Relaxed structures from a DFT study of V4Zn5 (I4/mmm)

They can include metastable forms and reference structures, such as a clean host or a free molecule. Learned potentials proposed many of the starting structures, and made any amorphous part.

A crystal (V4Zn5), relaxed in rev-vdW-DF2:
{"group": "I4/mmm", "cell": {"a": 8.827, "c": 3.178}, "sites": [["V", "8i", 0, 0.3438, 0], ["Zn", "2a", 0, 0, 0], ["Zn", "8h", 0.1698, 0.1698, 0.5]]}
